Relaxed crystal structures

Y2ZnGeO6 (I-42m), relaxed in r2SCAN:
{"group": "I-42m", "cell": {"a": 4.089, "c": 15.834}, "sites": [["Y", "4e", 0, 0, 0.1866], ["Zn", "2a", 0, 0, 0], ["Ge", "2b", 0, 0, 0.5], ["O", "4d", 0, 0.5, 0.25], ["O", "8i", 0.2338, 0.2338, 0.4281]]}

Y2ZnGeO6 (P21/c), relaxed in r2SCAN:
{"group": "P2_1/n", "cell": {"a": 5.262, "b": 5.583, "c": 7.543, "beta": 89.58}, "sites": [["Y", "4e", 0.981, 0.0699, 0.2491], ["Zn", "2c", 0.5, 0, 0.5], ["Ge", "2b", 0.5, 0, 0], ["O", "4e", 0.1094, 0.4612, 0.2619], ["O", "4e", 0.678, 0.29, 0.0592], ["O", "4e", 0.7064, 0.3182, 0.4478]]}

Y2ZnGeO6 (P21/c), relaxed in r2SCAN:
{"group": "P2_1/c", "cell": {"a": 10.998, "b": 7.512, "c": 6.334, "beta": 89.15}, "sites": [["Y", "4e", 0.4812, 0.3809, 0.2424], ["Y", "4e", 0.0067, 0.8757, 0.2652], ["Ge", "4e", 0.2482, 0.0651, 0.056], ["Zn", "4e", 0.2524, 0.6364, 0.0762], ["O", "4e", 0.4007, 0.1195, 0.1146], ["O", "4e", 0.0961, 0.1417, 0.0758], ["O", "4e", 0.2275, 0.8803, 0.2259], ["O", "4e", 0.2692, 0.4281, 0.2802], ["O", "4e", 0.429, 0.6519, 0.068], ["O", "4e", 0.0748, 0.6251, 0.0911]]}

Y2ZnGeO6 (I41/a), relaxed in r2SCAN:
{"group": "I4_1/a", "origin": 2, "cell": {"a": 12.544, "c": 12.696}, "sites": [["Y", "16f", 0.1227, -0.0074, 0.7616], ["Y", "8e", 0, 0.25, 0.3692], ["Y", "8d", 0, 0, 0.5], ["Zn", "8c", 0, 0, 0], ["Zn", "4b", 0, 0.25, 0.625], ["Zn", "4a", 0, 0.25, 0.125], ["Ge", "16f", 0.126, 0.0042, 0.2446], ["O", "16f", 0.0348, 0.0579, 0.3362], ["O", "16f", 0.0383, 0.9479, 0.1537], ["O", "16f", 0.2186, 0.0932, 0.1899], ["O", "16f", 0.2151, 0.9162, 0.3085], ["O", "16f", 0.9297, 0.159, 0.5162], ["O", "16f", 0.8999, 0.1885, 0.2311]]}

Y2ZnGeO6 (I41/a), relaxed in r2SCAN:
{"group": "I4_1/a", "origin": 2, "cell": {"a": 12.593, "c": 12.376}, "sites": [["Y", "16f", 0.1271, -0.0046, 0.757], ["Y", "8e", 0, 0.25, 0.3711], ["Y", "8d", 0, 0, 0.5], ["Ge", "8c", 0, 0, 0], ["Ge", "4b", 0, 0.25, 0.625], ["Ge", "4a", 0, 0.25, 0.125], ["Zn", "16f", 0.1243, 0.0074, 0.2465], ["O", "16f", 0.0153, 0.0721, 0.3366], ["O", "16f", 0.0254, 0.9437, 0.1386], ["O", "16f", 0.2315, 0.1123, 0.2008], ["O", "16f", 0.2258, 0.9122, 0.3144], ["O", "16f", 0.9357, 0.1661, 0.5332], ["O", "16f", 0.8986, 0.2043, 0.2103]]}

Y2ZnGeO6 (Ibca), relaxed in r2SCAN:
{"group": "Ibca", "cell": {"a": 12.535, "b": 12.634, "c": 12.412}, "sites": [["Y", "8a", 0, 0, 0], ["Ge", "8b", 0.25, 0.25, 0.25], ["Y", "8c", 0.1285, 0, 0.25], ["Y", "8d", 0.25, 0.1255, 0], ["Y", "8e", 0, 0.25, 0.129], ["Zn", "8c", 0.374, 0, 0.25], ["Zn", "8d", 0.25, 0.3727, 0], ["Ge", "8e", 0, 0.25, 0.3738], ["O", "16f", 0.9799, 0.072, 0.1611], ["O", "16f", 0.7718, 0.889, 0.2044], ["O", "16f", 0.1606, 0.9799, 0.0661], ["O", "16f", 0.1943, 0.7698, 0.8915], ["O", "16f", 0.0609, 0.1635, 0.9647], ["O", "16f", 0.9006, 0.2015, 0.787]]}

Y2ZnGeO6 (Cc), relaxed in r2SCAN:
{"group": "Ia", "cell": {"a": 12.606, "b": 12.494, "c": 12.49, "beta": 90.09}, "sites": [["Y", "4a", 0.995, 0.76, 0.127], ["Y", "4a", 0.0187, 0.246, 0.8734], ["Y", "4a", 0.3845, 0.0168, 0.7638], ["Y", "4a", 0.6334, 0.9982, 0.2384], ["Y", "4a", 0.2636, 0.3655, -0.0006], ["Y", "4a", 0.2536, 0.6145, 0.4993], ["Y", "4a", 0.0112, 0.5054, 0.0023], ["Y", "4a", 0.2542, 0.7511, 0.7481], ["Ge", "4a", 0.0109, -0.0041, -0.0008], ["Ge", "4a", 0.2612, 0.251, 0.7489], ["Ge", "4a", 0.2622, 0.6248, -0.0012], ["Ge", "4a", 0.018, 0.2435, 0.1241], ["Zn", "4a", 0.2586, 0.1252, -0.0034], ["Zn", "4a", 1.0047, 0.752, 0.8756], ["Zn", "4a", 0.3837, 0.4982, 0.7451], ["Zn", "4a", 0.634, 0.5052, 0.2592], ["O", "4a", 0.072, 0.3342, 0.0312], ["O", "4a", 0.9379, 0.661, 0.9822], ["O", "4a", 0.2779, 0.5908, 0.6792], ["O", "4a", 0.7456, 0.4126, 0.3169], ["O", "4a", 0.9605, 0.1506, 0.0357], ["O", "4a", 0.065, 0.8585, 0.9715], ["O", "4a", 0.2807, 0.3914, 0.8002], ["O", "4a", 0.7307, 0.6118, 0.1961], ["O", "4a", 0.1141, 0.1965, 0.2148], ["O", "4a", 0.8964, 0.8008, 0.7769], ["O", "4a", 0.4852, 0.4486, 0.6385], ["O", "4a", 0.5282, 0.5588, 0.3629], ["O", "4a", 0.9282, 0.3006, 0.2147], ["O", "4a", 0.0964, 0.6839, 0.7716], ["O", "4a", 0.4908, 0.5663, 0.8401], ["O", "4a", 0.5307, 0.4339, 0.1669], ["O", "4a", 0.1772, 0.531, 0.9381], ["O", "4a", 0.8467, 0.4654, 0.0646], ["O", "4a", 0.1955, 0.7837, 0.581], ["O", "4a", 0.8251, 0.2173, 0.4132], ["O", "4a", 0.2025, 0.2259, 0.889], ["O", "4a", 0.8086, 0.7793, 0.1076], ["O", "4a", 0.1488, 0.4699, 0.5485], ["O", "4a", 0.8694, 0.5257, 0.4535]]}

Y2ZnGeO6 (Pna21), relaxed in r2SCAN:
{"group": "Pbn2_1", "cell": {"a": 8.655, "b": 11.216, "c": 5.255}, "sites": [["Y", "4a", 0.0088, 0.1008, 0.3164], ["Y", "4a", 0.327, 0.086, 0.78], ["Zn", "4a", 0.7362, 0.1219, 0.7765], ["Ge", "4a", 1.0288, 0.3038, 0.7434], ["O", "4a", 0.1661, 1.0077, 0.0433], ["O", "4a", 0.1588, 0.9721, 0.54], ["O", "4a", 0.1784, 0.2266, 0.586], ["O", "4a", 0.8662, 0.2416, 0.5875], ["O", "4a", 1.0337, 0.2971, 0.0792], ["O", "4a", 1.0203, 0.4454, 0.6041]]}

Y2ZnGeO6 (Pca21), relaxed in r2SCAN:
{"group": "Pca2_1", "cell": {"a": 6.109, "b": 7.235, "c": 11.397}, "sites": [["Y", "4a", 0.2545, 0.1298, 0.483], ["Y", "4a", 0.2482, 0.6229, 0.0201], ["Ge", "4a", 0.0963, 0.8816, 0.248], ["Zn", "4a", 0.0513, 0.397, 0.254], ["O", "4a", 0.1001, 0.8585, 0.4102], ["O", "4a", 0.0724, 0.9009, 0.0876], ["O", "4a", 0.2104, 0.6523, 0.2287], ["O", "4a", 0.2916, 0.077, 0.2674], ["O", "4a", 0.0744, 0.3828, 0.4185], ["O", "4a", 0.0955, 0.3574, 0.0905]]}

Y2ZnGeO6 (Fddd), relaxed in r2SCAN:
{"group": "Fddd", "origin": 2, "cell": {"a": 18.063, "b": 17.559, "c": 12.468}, "sites": [["Y", "8a", 0.125, 0.125, 0.125], ["Y", "8b", 0.125, 0.125, 0.625], ["Y", "32h", 0.0642, 0.9364, 0.2476], ["Y", "16c", 0, 0, 0], ["Ge", "16d", 0.5, 0.5, 0.5], ["Ge", "16g", 0.125, 0.125, 0.3766], ["Zn", "32h", 0.1852, 0.8078, 0.2417], ["O", "32h", 0.0219, 0.0435, 0.1644], ["O", "32h", 0.0693, 0.9096, 0.0611], ["O", "32h", 0.1091, 0.0505, 0.9616], ["O", "32h", 0.96, 0.9785, 0.3636], ["O", "32h", 0.0807, 0.9426, 0.4525], ["O", "32h", 0.949, 0.8949, 0.5351]]}

Y2ZnGeO6 (C2), relaxed in r2SCAN:
{"group": "I2", "cell": {"a": 12.605, "b": 12.483, "c": 12.496, "beta": 90.06}, "sites": [["Y", "4c", 0.738, 0.757, 0.1213], ["Y", "4c", 0.7613, 0.2437, 0.8677], ["Y", "4c", 0.1239, 0.011, 0.761], ["Y", "4c", 0.3721, 0.9932, 0.2357], ["Y", "2a", 0, 0.3675, 0], ["Y", "2b", 0.5, 0.6372, 0], ["Y", "2b", 0.5, 0.1143, 0], ["Y", "2a", 0, 0.8849, 0], ["Y", "4c", 0.7466, 0.5042, -0.001], ["Y", "4c", -0.0035, 0.7467, 0.7496], ["Ge", "4c", 0.7556, -0.0057, 0.0015], ["Ge", "4c", -0.0045, 0.2554, 0.7508], ["Ge", "2a", 0, 0.6234, 0], ["Ge", "2b", 0.5, 0.3743, 0], ["Ge", "4c", 0.7589, 0.245, 0.1241], ["Zn", "2a", 0, 0.1271, 0], ["Zn", "2b", 0.5, 0.877, 0], ["Zn", "4c", 0.7458, 0.7536, 0.8754], ["Zn", "4c", 0.1263, 0.4969, 0.7438], ["Zn", "4c", 0.3767, 0.5042, 0.258], ["O", "4c", 0.8121, 0.3355, 0.0301], ["O", "4c", 0.6776, 0.6626, 0.9806], ["O", "4c", 0.018, 0.5868, 0.6787], ["O", "4c", 0.4861, 0.4088, 0.3162], ["O", "4c", 0.7028, 0.1484, 0.0386], ["O", "4c", 0.8083, 0.8561, 0.9739], ["O", "4c", 0.0274, 0.3924, 0.8061], ["O", "4c", 0.4774, 0.6133, 0.2018], ["O", "4c", 0.8572, 0.2006, 0.2141], ["O", "4c", 0.6401, 0.8062, 0.7763], ["O", "4c", 0.2315, 0.444, 0.6415], ["O", "4c", 0.275, 0.5546, 0.3661], ["O", "4c", 0.6681, 0.3021, 0.2138], ["O", "4c", 0.8364, 0.6832, 0.7714], ["O", "4c", 0.2316, 0.5679, 0.8363], ["O", "4c", 0.2725, 0.4357, 0.1629], ["O", "4c", 0.9134, 0.5308, 0.9398], ["O", "4c", 0.5828, 0.4663, 0.0659], ["O", "4c", 0.9337, 0.7816, 0.5823], ["O", "4c", 0.5629, 0.2147, 0.4143], ["O", "4c", 0.946, 0.2267, 0.8932], ["O", "4c", 0.5524, 0.7807, 0.112], ["O", "4c", 0.8869, 0.4752, 0.5436], ["O", "4c", 0.6077, 0.5302, 0.4487]]}

Y2ZnGeO6 (P-1), relaxed in r2SCAN:
{"group": "P-1", "cell": {"a": 7.008, "b": 6.883, "c": 5.72, "alpha": 98.18, "beta": 98.7, "gamma": 86.2}, "sites": [["Y", "2i", 0.0882, 0.894, 0.253], ["Y", "2i", 0.6979, 0.3054, 0.2417], ["Ge", "2i", 0.2178, 0.3826, 0.2119], ["Zn", "2i", 0.4003, 0.1819, 0.7116], ["O", "2i", 0.0279, 0.2172, 0.1448], ["O", "2i", 0.2033, -0.0076, 0.6275], ["O", "2i", 0.1406, 0.6005, 0.3738], ["O", "2i", 0.6443, 0.1426, 0.8917], ["O", "2i", 0.2902, 0.4139, 0.9372], ["O", "2i", 0.4179, 0.2942, 0.4013]]}

YGaO3 (Pnma), no spin, relaxed in r2SCAN:
{"group": "Pnma", "cell": {"a": 5.535, "b": 7.546, "c": 5.256}, "sites": [["Y", "4c", 0.0671, 0.25, 0.4821], ["Ga", "4a", 0, 0, 0], ["O", "4c", 0.4651, 0.25, 0.6057], ["O", "8d", 0.197, 0.5543, 0.6952]]}

YGaO3 (I41/a), no spin, relaxed in r2SCAN:
{"group": "I4_1/a", "origin": 2, "cell": {"a": 12.504, "c": 12.528}, "sites": [["Y", "8c", 0, 0, 0], ["Y", "8e", 0, 0.25, 0.3794], ["Y", "16f", 0.1248, 0.0054, 0.7411], ["Ga", "4a", 0, 0.25, 0.125], ["Ga", "4b", 0, 0.25, 0.625], ["Ga", "8d", 0, 0, 0.5], ["Ga", "16f", 0.1251, 0.4926, 0.7436], ["O", "16f", 0.0244, 0.4355, 0.8359], ["O", "16f", 0.0322, 0.0533, 0.3541], ["O", "16f", 0.0517, 0.3514, 0.5302], ["O", "16f", 0.0671, 0.1632, 0.0258], ["O", "16f", 0.1459, 0.0248, 0.5566], ["O", "16f", 0.165, 0.4693, 0.0602]]}

Y2ZnGeO6 (P-1), relaxed in r2SCAN:
{"group": "P-1", "cell": {"a": 10.848, "b": 10.878, "c": 10.869, "alpha": 109.04, "beta": 109.78, "gamma": 109.81}, "sites": [["Y", "2i", 0.8903, 0.121, 0.745], ["Y", "2i", 0.6369, 0.3914, 0.2689], ["Y", "2i", 0.7824, 0.1394, 0.3934], ["Y", "2i", 0.2385, 0.3625, 0.1238], ["Y", "2i", 0.3641, 0.2551, 0.6214], ["Y", "2i", 0.1135, 0.7377, 0.8532], ["Y", "1f", 0.5, 0, 0.5], ["Y", "1e", 0.5, 0.5, 0], ["Y", "1d", 0.5, 0, 0], ["Y", "1c", 0, 0.5, 0], ["Ge", "1a", 0, 0, 0], ["Ge", "1g", 0, 0.5, 0.5], ["Ge", "1b", 0, 0, 0.5], ["Ge", "1h", 0.5, 0.5, 0.5], ["Ge", "2i", 0.6244, 0.2488, 0.8745], ["Ge", "2i", 0.3684, 0.1352, 0.2544], ["Zn", "2i", 0.1261, 0.2485, 0.3716], ["Zn", "2i", 0.1224, 0.372, 0.7429], ["Zn", "2i", 0.2412, 0.1166, 0.8724], ["Zn", "2i", 0.7503, 0.3799, 0.6187], ["O", "2i", 0.3668, 0.0954, 0.3983], ["O", "2i", 0.1858, 0.9929, 0.1029], ["O", "2i", 0.4114, 0.3215, 0.3049], ["O", "2i", 0.5133, 0.1328, 0.2185], ["O", "2i", 0.3203, 0.4113, 0.7683], ["O", "2i", 0.1148, 0.5289, 0.697], ["O", "2i", 0.9755, 0.1641, 0.587], ["O", "2i", 0.0872, 0.3586, 0.9031], ["O", "2i", 0.2703, 0.9429, 0.8506], ["O", "2i", 0.9076, 0.5474, 0.8184], ["O", "2i", 0.1933, 0.0799, 0.6679], ["O", "2i", 0.5872, 0.4256, 0.6173], ["O", "2i", 0.0804, 0.1112, 0.9212], ["O", "2i", 0.8029, 0.3776, 0.4637], ["O", "2i", 0.4004, 0.3156, 0.046], ["O", "2i", 0.7294, 0.1816, 0.5874], ["O", "2i", 0.4685, 0.1018, 0.6962], ["O", "2i", 0.5976, 0.3975, 0.869], ["O", "2i", 0.3702, 0.7705, 0.9692], ["O", "2i", 0.1994, 0.7329, 0.0956], ["O", "2i", 0.1187, 0.0912, 0.4215], ["O", "2i", 0.3336, 0.4157, 0.5248], ["O", "2i", 0.0141, 0.6862, 0.6058], ["O", "2i", 0.9316, 0.8119, 0.8383]]}

Y2ZnGeO6 (C2/c), relaxed in r2SCAN:
{"group": "C2/c", "cell": {"a": 11.483, "b": 7.277, "c": 13.001, "beta": 95.73}, "sites": [["Y", "8f", 0.1912, 0.1212, 0.3783], ["Y", "8f", 0.1916, 0.374, 0.8915], ["Zn", "8f", 0.0823, 0.376, 0.1759], ["Ge", "8f", 0.0869, 0.1272, 0.6464], ["O", "8f", 0.0621, 0.1285, 0.8892], ["O", "8f", 0.0865, 0.377, 0.3378], ["O", "8f", 0.1381, 0.0792, 0.205], ["O", "8f", 0.1418, 0.325, 0.7129], ["O", "8f", 0.184, 0.1318, 0.5492], ["O", "8f", 0.1907, 0.3773, 0.0705]]}
